Relaxed structures: amorphous SiO2/HfO2 with an oxide layer of 75% Y and 25% Be

Each slab has the added oxide between SiO2 below and HfO2 above. Learned potentials melted, quenched and relaxed it. DFT then relaxed only its middle, for up to 12 steps.

A slab (Be2Hf24O107Si24Y6), relaxed in r2SCAN:
163
Lattice="10.5 0 0 0 10.5 0 0 0 29" pbc="T T F"
O 2.996 5.014 5.333
O 5.366 3.873 5.734
O 5.246 6.572 5.674
Si 4.455 5.193 6.036
O 0.257 4.085 6.298
O 7.318 8.254 6.269
Si 1.819 4.564 6.401
O 7.016 1.911 6.473
O 10.146 8.079 6.622
Si 5.887 7.631 6.759
O 3.101 0.407 6.854
O 2.465 3.141 6.922
Si 5.922 2.995 6.994
O 4.772 8.794 7.011
O 1.563 6.036 7.064
Si 8.675 8.676 7.106
O 8.685 10.321 7.155
O 2.119 8.527 7.44
Si 8.118 1.306 7.507
Si 0.922 7.451 7.503
Si 3.167 1.871 7.602
O 9.255 2.443 7.618
Si 3.418 9.474 7.587
O 4.248 5.209 7.694
O 4.739 2.2 7.75
Si 10.026 3.853 7.751
O 6.521 4.073 8.085
O 6.17 6.789 8.132
O 9.201 5.213 8.151
O 8.483 7.932 8.532
Si 5.619 5.339 8.604
O 7.323 1.287 8.921
O 0.644 3.569 8.905
O 0.328 7.123 8.997
O 2.486 1.594 9.058
Si 9.276 6.598 9.05
O 3.622 9.763 9.19
Si 2.693 0.308 10.034
O 5.397 5.557 10.19
Si 7.391 0.623 10.381
Si 0.82 3.875 10.519
O 8.598 6.177 10.46
O 1.353 10.061 10.537
O 7.058 9.581 10.551
O 1.535 5.297 10.754
O 7.17 3.766 11.065
O 3.448 7.078 11.101
O 8.693 1.106 11.218
O 6.121 1.333 11.183
O 1.762 2.789 11.241
O 9.816 3.968 11.171
O 3.494 0.795 11.374
Si 8.425 4.748 11.402
Si 4.928 6.477 11.476
O 4.471 3.196 11.55
O 0.911 7.649 11.629
Si 2.044 6.495 11.711
Si 6.036 2.857 11.81
O 5.888 7.726 11.86
Si 0.913 9.252 11.897
Si 3.134 2.34 12.01
Y 8.097 7.903 12.119
O 9.806 9.49 12.114
Y 5.453 9.919 12.339
Si 8.928 0.327 12.654
O 8.06 5.559 12.723
O 4.811 5.582 12.818
O 7.561 10.017 13.081
O 2.303 6.058 13.237
O 1.773 9.653 13.157
O 6.495 2.668 13.345
O 2.947 2.265 13.545
O 9.67 1.19 13.719
Si 3.758 6.034 14.048
O 8.573 7.556 14.214
O 5.238 0.476 14.333
O 4.175 7.56 14.458
Be 1.407 9.705 14.625
Si 6.148 1.806 14.704
Hf 8.021 5.584 14.834
O 9.233 4.18 14.997
O 3.723 4.987 15.229
O 0.128 9.389 15.424
Y 3.18 1.725 15.583
Y 9.612 2.217 15.617
O 5.165 2.771 15.598
O 7.397 1.645 15.699
O 6.332 5.173 15.737
O 2.529 9.998 15.702
Be 4.951 4.411 15.96
Hf 8.85 8.434 15.974
Y 4.394 8.846 16.118
O 1.197 2.018 16.161
O 7.121 9.271 16.454
O 8.197 6.631 16.615
Hf 1.207 9.468 17.316
O 10.214 8.071 17.529
O 4.91 0.343 17.575
O 10.178 0.598 17.65
Y 6.197 2.393 17.64
O 5.045 4.42 17.641
O 3.291 2.592 17.716
O 0.001 3.82 17.782
O 5.485 7.626 17.818
O 2.861 8.312 17.776
Hf 6.638 5.75 17.866
O 7.668 3.904 18.146
Hf 1.207 2.254 18.191
Hf 6.467 9.597 18.339
O 2.08 0.309 18.533
O 7.425 0.876 18.672
O 2.815 5.79 19.185
O 8.108 6.111 19.222
Hf 3.785 0.905 19.348
Hf 3.783 4.078 19.292
Hf 9.322 4.274 19.26
Hf 3.968 7.362 19.282
O 8.08 9.018 19.319
Hf 9.221 0.382 19.383
Hf 9.53 7.524 19.367
O 5.192 2.396 19.734
O 10.151 2.272 19.779
O 0.048 5.841 19.837
O 5.343 5.834 19.755
O 0.086 9.339 19.817
O 4.956 9.426 19.789
O 2.466 2.527 19.902
O 9.305 7.606 21.447
O 4.04 0.618 21.461
O 9.291 0.618 21.45
O 4.042 4.096 21.46
O 9.292 4.095 21.452
O 4.054 7.606 21.456
O 1.332 7.605 21.647
O 6.58 7.606 21.644
O 1.321 0.608 21.657
O 6.569 0.608 21.656
O 1.322 4.102 21.657
O 6.57 4.102 21.656
Hf 0.205 2.354 21.94
Hf 5.453 2.356 21.947
Hf 0.218 5.853 21.934
Hf 5.465 5.854 21.938
Hf 0.217 9.355 21.932
Hf 5.465 9.356 21.94
Hf 2.795 0.606 23.048
Hf 8.048 0.607 23.039
Hf 2.797 4.101 23.047
Hf 8.048 4.101 23.04
Hf 2.803 7.604 23.041
Hf 8.055 7.604 23.032
O 4.091 2.357 23.429
O 9.342 2.356 23.42
O 4.099 5.854 23.411
O 9.35 5.853 23.402
O 4.099 9.357 23.412
O 9.35 9.358 23.401
O 1.647 2.354 23.47
O 6.9 2.356 23.469
O 1.658 5.858 23.465
O 6.91 5.859 23.46
O 1.657 9.351 23.463
O 6.911 9.353 23.462

A slab (Be2Hf24O107Si24Y6), relaxed in r2SCAN:
163
Lattice="10.5 0 0 0 10.5 0 0 0 29" pbc="T T F"
O 10.183 8.895 5.243
O 0.717 1.18 5.466
O 9.416 6.224 5.514
O 10.373 3.712 5.592
O 7.665 4.291 5.864
Si 0.645 10.102 5.938
O 4.187 0.811 5.961
O 5.076 3.48 6.006
Si 9.2 7.764 6.009
O 2.51 2.918 6.143
O 7.568 8.087 6.063
O 2.205 9.547 6.094
Si 9.216 4.729 6.168
Si 0.905 2.618 6.269
O 4.89 8.663 6.416
Si 3.995 2.358 6.535
Si 6.223 4.49 6.612
O 5.842 6.102 6.574
Si 3.746 9.859 6.635
Si 6.169 7.696 6.872
O 10.27 10.38 7.272
O 9.73 7.758 7.544
O 9.373 4.705 7.798
O 0.59 2.769 7.889
O 6.368 3.982 8.14
O 4.166 2.169 8.155
Si 9.988 9.17 8.286
O 3.679 10.112 8.255
O 6.127 0.39 8.437
O 6.428 7.874 8.495
Si 10.389 3.931 8.811
Si 4.596 0.791 8.918
O 0.977 9.071 8.906
O 8.571 9.499 8.963
Si 7.386 0.02 9.393
O 8.225 1.382 9.537
O 0.881 5.018 9.502
O 1.99 1.19 9.645
Si 6.321 4.384 9.672
O 7.257 5.684 9.815
O 4.779 4.785 9.938
Si 6.756 7.211 9.975
Si 1.337 10.276 10.009
O 9.919 3.114 10.141
O 4.588 1.086 10.495
Si 9.384 1.669 10.606
O 10.417 0.397 10.785
O 6.801 3.339 10.816
O 5.35 7.175 10.848
O 7.946 7.851 10.832
O 6.657 10.148 10.833
Be 2.277 2.062 10.851
Si 1.637 5.025 10.945
O 2.8 6.173 10.897
Si 4.371 5.88 11.072
O 2.283 9.525 11.074
O 2.384 3.578 11.184
Si 5.479 0.364 11.671
O 8.661 1.902 12.063
O 0.703 5.286 12.238
O 2.607 1.37 12.257
Si 7.258 2.731 12.259
Si 8.598 8.067 12.318
O 10.199 7.676 12.385
O 4.701 5.142 12.486
Si 2.778 10.236 12.451
O 5.993 1.654 12.579
O 4.427 10.013 12.563
O 8.457 9.59 12.782
Y 3.838 3.134 12.927
Si 0.443 6.519 13.331
O 7.901 7.059 13.348
O 7.363 3.736 13.486
O 1.762 9.773 13.575
Y 10.132 10.416 13.744
Y 6.315 5.806 13.965
O 1.789 7.014 14.015
O 9.924 5.968 14.501
O 10.406 1.931 14.691
O 3.084 3.313 14.787
Y 9.312 3.963 15.2
O 6.484 7.874 15.174
O 10.067 8.789 15.187
O 4.551 6.141 15.322
Hf 8.533 7.507 15.626
Y 1.898 8.491 15.56
O 2.645 0.368 15.711
O 7.538 5.446 15.731
Hf 1.625 2.113 15.781
Si 5.149 7.509 16.017
O 4.063 8.681 16.077
O 0.874 4.104 16.271
Y 3.407 4.656 16.669
O 8.078 8.815 17.163
O 3.164 2.448 17.3
O 1.665 6.906 17.321
Hf 3.79 0.32 17.379
O 5.729 1.371 17.412
O 8.864 3.925 17.38
O 9.164 6.552 17.428
O 5.711 6.901 17.449
O 0.935 1.409 17.537
O 5.358 4.224 17.707
Hf 7.169 5.206 17.819
O 8.931 0.952 17.863
Hf 0.376 5.245 17.934
Hf 7.164 10.452 18.056
O 5.247 9.576 18.216
O 2.55 9.613 18.29
Be 10.428 0.394 18.381
O 2.271 4.525 18.548
O 10.495 9.264 18.743
Hf 1.837 2.578 19.048
Hf 5.519 2.629 19.007
Hf 8.974 7.992 19.006
Hf 8.938 2.618 19.083
Hf 1.853 7.978 19.067
Hf 5.564 7.919 19.203
O 0.07 3.801 19.295
O 7.236 3.804 19.297
O 3.721 1.553 19.528
O 7.219 6.551 19.463
O 3.692 7.127 19.54
O 7.088 1.354 19.61
O 0.167 6.69 19.563
O 7.348 9.139 19.567
O 0.136 1.318 19.707
O 1.927 2.59 21.243
O 5.426 2.587 21.243
O 8.933 2.592 21.245
O 1.925 7.839 21.241
O 5.43 7.836 21.239
O 8.937 7.842 21.242
O 1.928 0.062 21.443
O 5.427 0.06 21.437
O 8.929 0.062 21.442
O 1.924 5.312 21.44
O 5.426 5.31 21.436
O 8.927 5.312 21.436
Hf 0.178 1.177 21.729
Hf 3.676 1.176 21.728
Hf 7.176 1.174 21.728
Hf 0.176 6.429 21.726
Hf 3.674 6.424 21.722
Hf 7.176 6.425 21.724
Hf 1.923 3.839 22.828
Hf 5.424 3.838 22.828
Hf 8.927 3.841 22.828
Hf 1.927 9.088 22.828
Hf 5.427 9.086 22.826
Hf 8.93 9.09 22.83
O 0.177 2.548 23.201
O 3.675 2.543 23.201
O 7.173 2.543 23.2
O 3.675 4.984 23.249
O 0.177 7.796 23.202
O 3.678 7.791 23.195
O 7.178 7.793 23.195
O 0.173 4.99 23.255
O 7.175 4.985 23.251
O 0.179 10.238 23.258
O 3.679 10.233 23.253
O 7.175 10.234 23.254

A slab (Be2Hf24O107Si24Y6), relaxed in r2SCAN:
163
Lattice="10.5 0 0 0 10.5 0 0 0 29" pbc="T T F"
O 1.71 0.561 5.307
O 2.025 3.406 5.435
O 8.828 3.955 5.746
O 2.77 6.049 5.697
O 9.518 6.581 5.687
O 4.935 7.755 5.81
O 2.35 8.626 5.815
O 10.242 9.147 5.781
Si 1.447 2 6.028
O 10.325 1.927 6.151
Si 1.227 9.735 6.151
O 7.623 1.511 6.256
Si 3.375 7.465 6.265
Si 2.111 4.739 6.411
O 7.717 8.217 6.362
Si 8.882 2.516 6.523
Si 9.522 5.212 6.53
Si 9.323 7.994 6.469
Si 6.15 8.318 6.782
O 0.576 4.932 6.909
O 5.924 9.937 6.874
Si 6.875 0.625 7.422
O 2.175 1.933 7.486
O 3.033 4.495 7.706
O 1.116 10.161 7.74
O 8.635 5.38 7.897
O 3.365 7.484 7.891
O 9.944 7.774 7.975
O 8.842 2.826 8.121
O 5.944 7.46 8.162
O 8.086 10.448 8.267
O 5.98 1.523 8.414
Si 1.67 0.915 8.638
Si 8.258 4.146 8.873
Si 4.543 7.228 8.98
O 6.67 3.954 9.096
Si 3.352 4.428 9.277
O 2.833 0.07 9.415
Si 5.778 2.675 9.509
O 4.249 3.116 9.524
Si 10.395 8.199 9.478
O 0.866 1.824 9.698
O 4.248 5.764 9.688
O 1.494 8.129 9.741
O 10.022 9.752 9.826
Si 8.496 10.268 9.835
O 4.165 8.388 10.057
O 2.06 4.162 10.204
Si 2.712 9.142 10.178
O 8.974 4.342 10.298
O 9.462 7.29 10.451
O 8.342 1.155 10.62
O 7.623 9.145 10.621
Si 1.466 2.792 10.899
O 6.789 6.66 11.028
O 6.051 2.193 11.053
Si 8.019 7.644 11.155
O 2.402 9.577 11.714
O 2.448 1.902 11.793
Si 9.308 3.983 11.838
Si 7.451 1.672 11.876
O 0.24 3.231 11.872
O 8.157 3.014 12.43
Y 5.114 6.009 12.399
O 3.475 7.323 12.561
O 4.122 4.158 12.806
O 9.381 5.284 12.8
O 8.417 7.748 12.808
Y 4.45 1.898 12.894
O 6.833 0.706 12.968
Si 2.924 8.705 13.024
O 9.713 0.343 13.241
Y 1.235 0.612 13.392
Si 8.415 6.277 13.638
O 4.09 9.791 13.568
O 6.895 5.734 13.728
O 1.637 8.851 13.973
Y 8.239 9.77 14.174
O 2.759 2.273 14.481
O 5.383 2.851 14.557
O 6.231 8.507 14.716
Hf 3.765 4.219 14.863
O 4.352 6.166 14.897
Si 4.907 9.411 14.991
O 8.746 6.557 15.197
O 1.439 0.316 15.593
O 5.437 0.298 15.554
Y 6.436 6.518 15.771
O 9.708 8.934 15.755
O 3.797 8.672 15.905
Be 3.496 7.094 15.961
O 1.921 6.93 16.07
Hf 1.191 8.858 16.076
O 2.125 4.159 16.177
Hf 1.936 2.069 16.412
Hf 5.448 2.081 16.388
Be 9.129 7.639 16.435
O 4.846 4.085 16.602
O 3.651 1.739 17.426
O 7.089 2.023 17.364
O 0.282 2.052 17.43
O 7.79 7.556 17.358
O 6.952 5.21 17.526
O 3.908 6.643 17.515
O 10.283 6.997 17.528
Hf 1.829 5.638 17.714
O 1.542 9.068 18.125
Hf 8.853 5.491 18.201
O 0.249 4.571 18.362
Hf 5.108 5.178 18.401
O 3.148 4.354 18.752
O 5.653 9.211 18.756
Y 3.779 8.277 19.079
Hf 10.432 2.672 19.236
O 8.57 3.802 19.208
Hf 7.238 8.252 19.236
Hf 7.154 2.301 19.314
Hf 0.108 8.14 19.253
O 8.974 9.212 19.284
Hf 3.727 2.5 19.378
O 5.55 3.654 19.499
O 1.81 6.785 19.578
O 5.512 6.709 19.715
O 5.356 1.273 19.802
O 8.93 1.399 19.79
O 1.857 1.772 19.752
O 8.877 6.638 19.773
O 3.653 2.648 21.417
O 0.147 2.652 21.411
O 7.153 2.656 21.422
O 0.152 7.898 21.407
O 3.662 7.897 21.412
O 7.168 7.904 21.416
O 0.155 0.125 21.601
O 3.66 0.121 21.604
O 7.158 0.125 21.611
O 0.157 5.37 21.608
O 3.658 5.37 21.613
O 7.157 5.376 21.619
Hf 1.906 1.237 21.89
Hf 5.408 1.24 21.902
Hf 8.906 1.244 21.896
Hf 1.907 6.483 21.894
Hf 5.408 6.488 21.901
Hf 8.91 6.491 21.898
Hf 0.153 3.9 23
Hf 3.654 3.899 23.004
Hf 7.155 3.905 23.008
Hf 0.158 9.152 22.991
Hf 3.659 9.151 22.995
Hf 7.163 9.153 23.001
O 1.898 2.603 23.365
O 5.401 2.606 23.378
O 8.906 2.61 23.374
O 1.905 5.046 23.428
O 5.402 5.049 23.433
O 8.907 5.054 23.429
O 1.907 7.855 23.36
O 5.413 7.856 23.371
O 8.918 7.86 23.373
O 1.909 10.297 23.415
O 5.408 10.297 23.425
O 8.911 10.303 23.422

A slab (Be2Hf24O107Si24Y6), relaxed in r2SCAN:
163
Lattice="10.5 0 0 0 10.5 0 0 0 29" pbc="T T F"
O 8.546 9.016 5.42
O 9.991 1.163 5.617
O 8.214 6.169 5.65
O 1.482 3.083 6.046
O 9.409 3.753 6.063
O 6.736 4.058 6.246
Si 7.879 7.685 6.184
Si 9.007 10.452 6.172
O 2.165 5.665 6.329
O 6.249 7.796 6.339
O 7.59 0.715 6.389
Si 10.462 2.546 6.406
Si 8.198 4.75 6.493
O 3.49 7.952 6.633
O 4.088 3.887 6.666
Si 2.477 4.132 6.814
O 5.176 10.099 6.855
Si 4.969 8.501 7.077
Si 2.273 7.023 7.227
Si 5.566 3.624 7.294
O 0.841 7.789 7.276
Si 6.334 0.602 7.407
O 9.816 9.944 7.497
O 5.664 2.043 7.607
O 8.616 7.689 7.621
O 10.492 2.224 7.989
Si 10.016 8.405 7.998
O 8.33 4.993 8.11
O 2.137 4.033 8.399
O 5.89 4.426 8.693
O 4.992 8.235 8.666
O 6.987 0.029 8.772
O 2.608 6.528 8.752
Si 7.31 4.896 9.374
Si 0.152 1.721 9.509
Si 2.192 5.197 9.549
O 10.335 8.513 9.591
O 1.497 0.855 9.694
O 9.287 0.909 9.792
O 4.016 10.28 9.836
Si 7.861 0.253 10.07
Si 4.527 8.778 10.14
O 7.523 6.269 10.171
O 0.725 5.324 10.266
O 7.565 3.623 10.359
Si 2.92 0.794 10.542
O 3.517 2.277 10.596
O 0.072 2.905 10.631
O 3.307 7.907 10.729
O 8.136 9.329 10.759
O 3.192 5.234 10.862
Si 9.697 8.887 11.047
O 7.02 1.135 11.117
Si 0.089 4.331 11.372
O 5.637 8.579 11.386
Si 7.085 2.679 11.585
Si 8.311 6.383 11.585
Si 3.178 6.659 11.733
O 9.471 7.449 11.771
Be 3.978 2.913 11.858
O 9.099 4.97 11.86
O 2.686 0.147 11.992
O 10.211 9.952 12.122
O 5.621 3.099 12.159
O 7.11 6.592 12.635
O 1.861 6.825 12.596
O 8.265 2.629 12.743
O 4.49 6.642 12.718
Si 5.806 7.6 12.698
O 0.592 4.169 12.894
O 3.225 2.816 13.255
Y 8.728 0.307 13.531
Y 2.181 0.44 13.928
Be 1.715 7.481 13.933
O 6.663 0.641 14.027
Hf 9.142 4.048 13.989
O 6.135 8.241 14.167
Y 5.224 2.436 14.257
Y 2.148 4.194 14.623
O 8.903 5.866 14.645
O 1.454 8.868 14.582
O 8.987 8.962 14.918
O 0.039 0.655 14.991
O 4.01 0.773 15.035
O 10.481 3.233 15.118
O 7.34 3.374 15.141
O 2.178 6.507 15.071
O 4.316 4.196 15.329
Hf 7.886 7.328 15.418
Y 5.667 9.99 15.511
Hf 0.119 9.338 16.07
Si 2.488 7.385 16.406
O 6.362 6.427 16.467
O 7.104 1.103 16.647
Si 7.402 2.679 16.596
O 3.455 8.721 16.558
Hf 0.275 1.885 16.728
O 1.831 3.177 16.771
Hf 5.055 4.967 16.945
O 6.997 9.03 17.015
O 1.642 0.215 17.056
O 1.055 7.754 17.147
O 8.904 2.913 17.16
O 3.361 6.255 17.236
O 8.771 7.21 17.245
O 9.567 0.009 17.47
O 6.33 3.401 17.602
Hf 3.255 10.065 18.134
O 4.933 0.725 18.159
O 3.967 3.705 18.178
Hf 6.791 7.41 18.344
Hf 7.829 10.47 18.303
Hf 1.94 3.59 18.738
O 0.202 4.824 18.684
O 5.096 8.482 18.707
O 0.293 2.314 18.781
O 5.482 5.901 18.861
Y 10.042 6.826 18.944
Hf 9.153 3.559 19.089
Hf 3.816 6.984 19.145
Hf 4.95 2.402 19.168
O 7.738 1.787 19.439
O 8.219 5.356 19.441
O 2.586 8.69 19.439
O 2.951 1.825 19.483
O 7.971 8.722 19.451
O 2.59 5.358 19.609
O 4.061 3.497 21.153
O 9.311 3.498 21.16
O 4.063 6.995 21.152
O 9.314 6.994 21.159
O 4.062 10.493 21.151
O 9.314 10.495 21.16
O 1.533 3.499 21.348
O 1.534 0 21.351
O 6.787 0.002 21.351
O 6.786 3.501 21.352
O 1.536 6.999 21.35
O 6.787 7.001 21.353
Hf 2.649 1.75 21.636
Hf 7.901 1.751 21.643
Hf 2.65 5.249 21.636
Hf 7.901 5.25 21.645
Hf 2.651 8.749 21.637
Hf 7.902 8.751 21.644
Hf 0.066 3.499 22.742
Hf 5.314 3.499 22.737
Hf 0.066 6.999 22.742
Hf 5.314 6.999 22.738
Hf 0.066 10.499 22.743
Hf 5.313 10.498 22.737
O 4.019 1.748 23.107
O 9.27 1.751 23.116
O 4.021 5.251 23.108
O 9.271 5.251 23.119
O 4.021 8.747 23.11
O 9.272 8.747 23.117
O 6.46 1.75 23.165
O 1.212 1.75 23.164
O 1.214 5.248 23.163
O 6.461 5.249 23.165
O 1.213 8.75 23.163
O 6.46 8.752 23.164

A slab (Be2Hf24O107Si24Y6), relaxed in r2SCAN:
163
Lattice="10.5 0 0 0 10.5 0 0 0 29" pbc="T T F"
O 1.194 2.421 5.23
O 9.444 0.815 5.589
O 1.853 4.984 5.612
O 3.773 2.955 5.655
O 1.628 7.661 5.707
Si 2.246 3.444 5.947
O 3.962 6.274 5.933
O 5.391 8.342 5.863
O 7.312 9.922 5.888
O 5.031 0.62 6.003
O 1.341 10.381 6.008
Si 0.433 1.247 6.051
O 9.752 8.802 6.178
Si 2.404 6.354 6.302
O 6.418 5.698 6.434
Si 0.856 8.887 6.446
Si 8.786 10.09 6.441
Si 5.823 9.786 6.477
Si 4.861 2.137 6.562
O 6.269 3.005 6.574
Si 5.295 6.881 6.577
Si 6.443 4.4 7.426
O 2.088 3.343 7.546
O 0.125 1.775 7.555
O 2.34 6.485 7.931
O 1.108 8.76 8.043
O 4.353 1.982 8.113
O 5.719 9.681 8.106
O 8.699 10.322 8.056
O 5.27 7.155 8.179
O 5.158 4.375 8.422
Si 0.986 2.712 8.535
O 7.704 4.504 8.457
Si 1.553 7.498 8.945
Si 5.941 8.342 9.034
O 0.121 3.906 9.182
O 7.552 8.327 9.216
Si 4.909 2.946 9.267
Si 8.184 9.772 9.445
Si 9.012 4.212 9.535
O 0.102 7.053 9.475
O 1.681 1.917 9.731
O 6.332 2.287 9.669
O 2.636 7.762 10.099
O 8.706 2.845 10.358
O 5.186 8.482 10.424
O 7.858 0.343 10.538
O 4.023 2.794 10.578
O 8.987 5.471 10.574
Si 7.435 1.965 10.774
Si 9.854 6.811 10.881
Si 2.43 2.678 10.988
O 1.996 4.184 11.199
Si 3.82 7.968 11.221
O 8.868 8.098 11.302
O 4.286 6.479 11.86
O 0.55 6.789 11.99
O 2.128 1.722 12.27
O 6.968 2.21 12.273
O 3.342 8.966 12.324
O 6.739 7.141 12.73
Si 8.069 8.076 12.853
O 5.919 4.624 12.964
Y 2.412 5.152 13.033
Si 5.459 6.201 13.065
Be 1.026 2.213 13.269
O 7.778 9.511 13.441
Si 6.877 3.374 13.489
Si 0.34 7.581 13.469
O 0.569 3.647 13.57
O 9.232 7.239 13.632
O 0.716 9.125 13.574
O 8.33 3.881 13.842
Y 2.785 10.484 13.815
Be 9.746 4.085 14.316
O 1.361 6.652 14.342
O 3.102 3.682 14.374
O 4.609 6.439 14.403
O 0.954 1.363 14.559
O 4.763 9.794 14.594
O 6.141 2.532 14.672
Y 6.629 0.208 14.922
Hf 1.531 3.138 15.621
Y 10.432 9.939 15.585
O 10.278 4.534 15.711
Y 3.998 8.153 15.803
O 2.43 9.891 15.906
O 8.503 0.384 16.11
Y 4.651 3.634 16.086
O 10.019 7.881 16.052
O 3.182 1.95 16.28
Hf 0.575 6.336 16.296
O 2.368 4.837 16.5
O 6 5.081 17.135
O 2.193 7.427 17.101
O 6.233 10.256 17.28
O 5.227 7.829 17.543
O 0.586 10.181 17.633
Hf 2.413 0.668 17.676
O 6.366 2.496 17.7
O 1.208 2.574 17.678
O 8.947 2.668 17.693
Hf 7.797 0.979 17.885
Hf 7.631 4.164 18.126
O 0.423 5.828 18.249
O 3.974 3.685 18.434
Hf 2.361 4.767 18.49
O 7.813 6.148 18.527
Si 2.564 7.77 18.642
O 3.322 9.195 18.581
Hf 5.725 6.374 18.782
O 4.057 0.926 18.873
Hf 5.338 9.608 18.961
O 3.466 6.437 19.072
Hf 10.377 2.547 19.292
O 9.164 0.755 19.372
Hf 5.201 2.45 19.411
Hf 10.412 9.669 19.427
O 9.174 8.176 19.472
O 9.105 4.205 19.643
Hf 9.529 6.248 19.601
O 6.503 0.776 19.741
O 1.372 7.969 19.732
O 1.269 0.879 19.805
O 6.36 4.247 19.753
O 6.276 7.997 19.842
O 1.301 4.018 19.923
O 0.03 2.584 21.479
O 5.28 2.583 21.481
O 0.028 6.086 21.478
O 5.278 6.086 21.48
O 0.029 9.587 21.478
O 5.278 9.584 21.478
O 2.558 2.577 21.675
O 7.807 2.579 21.676
O 2.557 6.076 21.675
O 7.808 6.077 21.677
O 2.557 9.577 21.675
O 7.807 9.577 21.674
Hf 1.444 0.827 21.964
Hf 6.694 0.827 21.963
Hf 1.444 4.327 21.963
Hf 6.694 4.329 21.965
Hf 1.445 7.828 21.961
Hf 6.694 7.827 21.963
Hf 4.03 2.576 23.065
Hf 9.281 2.578 23.065
Hf 4.029 6.077 23.064
Hf 9.281 6.077 23.063
Hf 4.03 9.576 23.063
Hf 9.28 9.577 23.064
O 0.076 0.832 23.437
O 5.326 0.829 23.436
O 0.076 4.333 23.434
O 5.325 4.332 23.436
O 0.076 7.832 23.434
O 5.325 7.832 23.436
O 2.885 0.826 23.489
O 8.135 0.827 23.488
O 2.884 4.326 23.49
O 8.135 4.327 23.492
O 2.885 7.826 23.488
O 8.136 7.827 23.489

A slab (Be2Hf24O107Si24Y6), relaxed in r2SCAN:
163
Lattice="10.5 0 0 0 10.5 0 0 0 29" pbc="T T F"
O 4.05 3.231 5.355
O 6.595 4.036 5.427
O 1.349 4.02 5.607
O 7.47 6.649 5.618
O 6.12 1.372 5.764
O 3.249 5.728 5.837
O 5.039 7.69 5.773
Si 5.555 2.891 5.939
O 9.084 4.483 6.026
O 6.96 9.418 5.974
Si 2.902 4.169 6.087
Si 7.578 5.099 6.191
Si 6.583 7.89 6.254
O 8.576 0.774 6.446
Si 0.034 3.964 6.591
Si 3.808 7.034 6.601
Si 7.029 0.372 6.7
O 2.605 8.134 6.711
O 0.534 10.145 6.943
O 0.008 2.388 6.979
Si 9.966 0.881 7.256
O 5.448 2.96 7.546
Si 1.488 8.949 7.597
O 2.979 3.756 7.678
O 6.995 5.216 7.727
O 0.316 5.029 7.783
O 6.71 7.757 7.878
O 4.504 6.445 7.975
O 0.514 7.755 8.153
O 6.599 0.377 8.325
Si 6.077 6.374 8.445
Si 4.164 3.02 8.503
O 2.411 9.719 8.683
O 9.461 0.794 8.785
Si 0.559 6.25 8.794
O 3.743 1.508 8.911
Si 2.585 0.561 9.58
O 1.952 5.959 9.559
O 1.296 1.54 9.679
Si 6.413 0.478 9.913
O 4.278 3.799 9.939
O 9.909 5.962 9.901
Si 10.213 1.617 10.005
O 9.724 3.177 10.068
O 5.942 6.393 10.054
Be 3.031 5.314 10.342
O 5.249 9.943 10.253
O 5.991 1.942 10.511
O 10.056 8.869 10.482
O 7.664 10.387 10.713
Si 9.659 4.59 10.852
O 2.91 0.002 11.079
O 4.015 8.021 11.211
Si 5.049 3.056 11.271
Si 9.125 9.909 11.252
O 9.874 0.875 11.4
O 8.275 5.187 11.406
Si 4.965 6.71 11.368
Si 4.212 9.594 11.419
O 3.835 5.599 11.56
Y 9.936 7.219 11.882
O 5.97 4.025 12.114
O 0.205 4.737 12.071
O 3.937 2.469 12.285
O 6.053 6.919 12.597
O 8.745 9 12.554
O 4.777 9.828 12.924
Hf 7.191 5.211 13.071
O 8.349 3.43 13.499
O 0.753 7.628 13.568
Y 6.838 9.108 13.627
O 8.743 6.426 13.749
Si 3.532 2.507 13.897
O 0.571 10.285 14.025
O 7.961 0.602 14.081
O 2.033 3.026 14.113
Y 0.154 3.868 14.115
Be 3.912 10.149 14.247
Si 8.093 2.16 14.441
Si 1.326 8.902 14.366
O 3.813 1.105 14.583
O 4.501 3.635 14.651
O 2.859 9.096 14.787
O 6.669 5.115 15.168
O 9.512 2.097 15.279
Hf 9.695 7.069 15.326
O 8.505 8.829 15.335
O 6.777 2.457 15.402
Hf 9.718 0.045 15.463
Si 5.804 3.803 15.534
O 5.889 9.085 15.526
O 0.388 5.516 15.576
O 0.57 8.531 15.854
Hf 7.082 8.873 16.994
O 0.555 0.384 17.086
O 5.672 3.886 17.158
O 8.636 6.934 17.17
O 8.512 0.065 17.255
Y 1.814 5.206 17.288
Y 2.207 9.021 17.297
O 0.514 3.375 17.359
O 3.104 3.458 17.425
O 3.109 7.027 17.381
O 3.24 0.397 17.478
O 8.28 3.778 17.594
Y 7.116 1.822 17.687
Hf 1.809 1.891 17.827
Hf 7.1 5.442 17.825
O 6.054 7.308 17.819
O 6.059 10.242 18.045
O 0.283 5.54 18.819
O 0.446 8.766 18.757
Hf 9.771 0.073 18.924
Hf 9.771 3.614 18.917
Hf 4.345 6.97 18.948
Hf 4.465 0.302 19.035
Hf 4.39 3.662 18.966
Hf 9.67 7.214 19.04
O 5.573 2.042 19.129
O 5.638 5.288 19.204
O 0.44 1.767 19.307
O 3.532 8.886 19.34
O 8.459 1.812 19.404
O 3.11 5.349 19.433
O 8.421 8.887 19.412
O 3.081 1.937 19.51
O 8.303 5.53 19.462
O 4.312 0.142 21.107
O 9.561 0.143 21.101
O 4.309 3.639 21.108
O 9.559 3.64 21.103
O 4.307 7.137 21.102
O 9.556 7.138 21.096
O 1.782 0.142 21.301
O 7.029 0.138 21.298
O 1.779 3.64 21.302
O 7.028 3.637 21.301
O 1.776 7.14 21.291
O 7.027 7.139 21.29
Hf 2.896 1.891 21.592
Hf 8.145 1.889 21.585
Hf 2.893 5.391 21.586
Hf 8.143 5.389 21.58
Hf 2.893 8.889 21.583
Hf 8.143 8.888 21.578
Hf 0.306 0.138 22.689
Hf 5.557 0.136 22.692
Hf 0.304 3.639 22.691
Hf 5.557 3.638 22.693
Hf 0.304 7.139 22.683
Hf 5.556 7.137 22.686
O 1.45 1.89 23.116
O 4.259 1.892 23.072
O 6.702 1.886 23.112
O 9.507 1.891 23.063
O 1.449 5.392 23.11
O 4.257 5.392 23.063
O 6.701 5.39 23.107
O 9.506 5.394 23.059
O 1.451 8.886 23.108
O 4.259 8.887 23.058
O 6.702 8.885 23.108
O 9.508 8.89 23.053
